Relaxed structures: I4/mmm In(110) on P63/mmc Mg(0001)

12 cells of In(110) on 15 of Mg(0001), with [001] along [11-20]; the film is strained by −0.2% and −3.0% in the plane and +3.7% along its normal. The learned potential PET-MAD placed the film on the substrate, for up to three pairs of terminations. DFT then relaxed up to 6 Å on each side of the interface, with the rest of the substrate held and the rest of the film rigid, and the same atoms of each slab alone.

The interface (In60Mg75), relaxed in r2SCAN+rVV10:
135
Lattice="-9.4253 0 0 4.7126 -13.6042 0 0 0 35.84" pbc="T T F"
Mg -3.142 -12.697 6.715
Mg 0 -12.697 6.715
Mg 3.142 -12.697 6.715
Mg -4.713 -9.976 6.715
Mg -1.571 -9.976 6.715
Mg 1.571 -9.976 6.715
Mg -6.283 -7.255 6.715
Mg -3.142 -7.255 6.715
Mg 0 -7.255 6.715
Mg -4.712 -4.534 6.715
Mg -1.571 -4.534 6.715
Mg 1.571 -4.534 6.715
Mg -6.283 -1.814 6.715
Mg -3.142 -1.814 6.715
Mg 0 -1.814 6.715
Mg -4.711 -11.791 9.331
Mg -1.57 -11.791 9.331
Mg 1.572 -11.791 9.331
Mg -6.282 -9.07 9.331
Mg -3.14 -9.07 9.331
Mg 0.001 -9.07 9.331
Mg -4.711 -6.35 9.331
Mg -1.57 -6.35 9.331
Mg 1.572 -6.35 9.331
Mg -6.282 -3.629 9.331
Mg -3.14 -3.629 9.331
Mg 0.001 -3.629 9.331
Mg -7.853 -0.908 9.331
Mg -4.711 -0.908 9.331
Mg -1.57 -0.908 9.331
Mg -3.142 -12.697 11.928
Mg 0 -12.697 11.928
Mg 3.142 -12.697 11.928
Mg -4.713 -9.976 11.928
Mg -1.571 -9.976 11.928
Mg 1.571 -9.976 11.928
Mg -6.284 -7.256 11.928
Mg -3.142 -7.256 11.928
Mg 0 -7.256 11.928
Mg -4.713 -4.535 11.928
Mg -1.571 -4.535 11.928
Mg 1.571 -4.535 11.928
Mg -6.284 -1.814 11.928
Mg -3.142 -1.814 11.928
Mg 0 -1.814 11.928
Mg -4.707 -11.786 14.535
Mg -1.589 -11.785 14.543
Mg 1.565 -11.796 14.46
Mg -6.273 -9.067 14.48
Mg -0.026 -9.069 14.485
Mg -4.703 -6.361 14.514
Mg -1.594 -6.362 14.524
Mg 1.563 -6.332 14.467
Mg -6.286 -3.62 14.485
Mg -3.142 -3.642 14.5
Mg -0.009 -3.625 14.494
Mg -7.858 -0.884 14.508
Mg -4.717 -0.917 14.493
Mg -1.578 -0.916 14.488
Mg -3.147 -9.077 14.582
Mg 1.573 -9.989 16.936
Mg 0.049 -12.724 17.025
Mg 3.082 -12.738 17.015
Mg -6.33 -7.217 17.001
Mg 0.044 -7.231 17.024
Mg -4.725 -4.557 17.041
Mg -7.841 -4.429 17.04
Mg -0.014 -1.774 17.042
Mg -1.565 -4.574 17.09
Mg -3.147 -1.909 17.078
Mg -6.274 -1.746 17.055
Mg -3.156 -12.617 17.235
Mg -4.799 -9.961 17.158
Mg -1.498 -9.956 17.201
Mg -3.165 -7.289 17.253
In 1.454 -5.715 19.63
In -3.246 -5.298 19.641
In -5.641 -3.183 19.605
In -0.95 -3.048 19.636
In -7.948 -0.942 19.62
In -3.236 -0.536 19.643
In -1.025 -12.155 19.694
In 3.964 -12.086 19.714
In -3.216 -9.919 19.716
In -5.454 -7.728 19.725
In -1.044 -7.688 19.712
In 1.429 -9.896 19.814
In -7.993 -3.162 21.927
In -3.271 -3.045 21.938
In -5.611 -0.899 21.948
In -5.624 -5.338 21.966
In -0.902 -5.335 21.968
In -0.905 -0.844 21.984
In -3.245 -12.233 22.054
In 1.443 -12.184 22.065
In -5.625 -9.914 22.057
In -0.9 -9.917 22.053
In -3.259 -7.594 22.068
In 1.463 -7.636 22.078
In -0.89 -12.166 24.427
In 3.822 -12.166 24.427
In -3.247 -9.898 24.427
In 1.466 -9.898 24.427
In -5.603 -7.631 24.427
In -0.89 -7.631 24.427
In -3.247 -5.364 24.427
In 1.466 -5.364 24.427
In -5.603 -3.096 24.427
In -0.89 -3.096 24.427
In -7.959 -0.829 24.427
In -3.247 -0.829 24.427
In -3.248 -12.171 26.807
In 1.465 -12.171 26.807
In -5.604 -9.904 26.807
In -0.891 -9.904 26.807
In -3.247 -7.637 26.807
In 1.465 -7.637 26.807
In -5.604 -5.369 26.807
In -0.891 -5.369 26.807
In -7.96 -3.102 26.807
In -3.247 -3.102 26.807
In -5.604 -0.835 26.807
In -0.891 -0.835 26.807
In -0.892 -12.168 29.205
In 3.821 -12.168 29.205
In -3.248 -9.901 29.205
In 1.465 -9.901 29.205
In -5.604 -7.634 29.205
In -0.892 -7.634 29.205
In -3.248 -5.366 29.205
In 1.465 -5.366 29.205
In -5.604 -3.099 29.205
In -0.891 -3.099 29.205
In -7.961 -0.832 29.205
In -3.248 -0.832 29.205

The strained slab of I4/mmm In(110) alone (In60), relaxed in r2SCAN+rVV10:
60
Lattice="-9.4253 0 0 4.7126 -13.6042 0 0 0 23.04" pbc="T T F"
In -0.936 -12.197 6.74
In 3.775 -12.203 6.739
In -3.296 -9.929 6.743
In 1.426 -9.938 6.748
In -5.644 -7.663 6.742
In -0.924 -7.669 6.749
In -3.282 -5.395 6.748
In 1.425 -5.4 6.742
In -5.646 -3.134 6.746
In -7.998 -0.861 6.744
In -0.932 -3.125 6.75
In -3.297 -0.864 6.752
In -3.29 -12.194 9.142
In 1.428 -12.192 9.145
In -5.644 -9.924 9.145
In -0.93 -9.929 9.148
In -3.279 -7.655 9.147
In 1.438 -7.662 9.146
In -5.639 -5.392 9.144
In -0.919 -5.39 9.146
In -7.993 -3.121 9.145
In -5.642 -0.855 9.149
In -0.928 -0.855 9.148
In -3.283 -3.127 9.15
In -0.896 -12.158 11.523
In 3.816 -12.158 11.523
In -3.253 -9.891 11.523
In 1.46 -9.891 11.523
In -5.609 -7.623 11.523
In -0.896 -7.623 11.523
In -3.253 -5.356 11.523
In 1.46 -5.356 11.523
In -5.609 -3.089 11.523
In -0.896 -3.089 11.523
In -7.965 -0.821 11.523
In -3.253 -0.821 11.523
In -3.253 -12.164 13.903
In 1.459 -12.164 13.903
In -5.61 -9.897 13.903
In -0.897 -9.897 13.903
In -3.253 -7.629 13.903
In 1.459 -7.629 13.903
In -5.61 -5.362 13.903
In -0.897 -5.362 13.903
In -7.966 -3.094 13.903
In -3.253 -3.094 13.903
In -5.61 -0.827 13.903
In -0.897 -0.827 13.903
In -0.897 -12.161 16.301
In 3.815 -12.161 16.301
In -3.254 -9.893 16.301
In 1.459 -9.893 16.301
In -5.61 -7.626 16.301
In -0.897 -7.626 16.301
In -3.254 -5.359 16.301
In 1.459 -5.359 16.301
In -5.61 -3.091 16.301
In -0.897 -3.091 16.301
In -7.966 -0.824 16.301
In -3.254 -0.824 16.301
